Crystal record: SrAl2Bi2 (P63/mmc)

SrAl2Bi2 was built from SrAl2As2 (P63/mmc; itself a constructed crystal) by replacing As by Bi.

We optimised the atoms and lattice with plane-wave r2SCAN in VASP, keeping the symmetry. We then ran TASK (GPAW) on the result. For comparison we relaxed it with PBEsol (VASP) and the machine-learned potential PET-OMAD-S.

Computing times, on virtual CPUs of a shared Intel Xeon server
Method | k-points | One run
r2SCAN (VASP) | 6×6×1 | not given
r2SCAN (GPAW) | 6×6×1 | 2.3 min on 2 CPUs
PBEsol (VASP) | 6×6×1 | not given
r2SCAN+D3(BJ) (GPAW) | 6×6×1 | 4.1 min on 2 CPUs
TASK (GPAW) | 6×6×1 | 2.5 min on 2 CPUs
HSE06 (VASP) | 4×4×1 | not given
PET-OMAD-S | n/a | under 1 s on 1 CPU
One run is the wall time to compute the 10-atom cell from scratch, at fixed geometry with those k-points, plus any analysis of its bands, orbitals and charges, which differs between methods.

Spin-orbit coupling is left out of the properties listed below, though the crystal holds Bi. TASK is a meta-GGA for band gaps, whose exchange depends strongly on the kinetic energy density, with LDA correlation.

Property | Method and value
Band gap (eV) | r2SCAN gives 0.00, PBEsol gives 0.00, TASK gives 0.49
Formation energy (eV/atom) | r2SCAN gives −0.374, PBEsol gives −0.255, PET-OMAD-S gives −0.256
Volume per atom (Å³) | r2SCAN gives 32.18, PBEsol gives 31.57, PET-OMAD-S gives 31.47
Bulk modulus (GPa) | PBEsol gives 41, PET-OMAD-S gives 38
Harmonic-mean electron mass (m_e) | TASK gives 0.064
Harmonic-mean hole mass (m_e) | TASK gives 0.13
Shear modulus (GPa) | PBEsol gives 23, PET-OMAD-S gives 23

It has no band gap in r2SCAN.

At 0 K, r2SCAN finds no imaginary vibration at the zone centre.

The crystal is hexagonal (P63/mmc). Its primitive cell in POSCAR format:
SrAl2Bi2
1.0
4.4821 0 0
-2.241 3.8816 0
0 0 18.4958
Al Bi Sr
4 4 2
Direct
0.3333 0.6667 0.1804
0.6667 0.3333 0.8196
0.6667 0.3333 0.6804
0.3333 0.6667 0.3196
0.3333 0.6667 0.6208
0.6667 0.3333 0.3792
0.6667 0.3333 0.1208
0.3333 0.6667 0.8792
0 0 0
0 0 0.5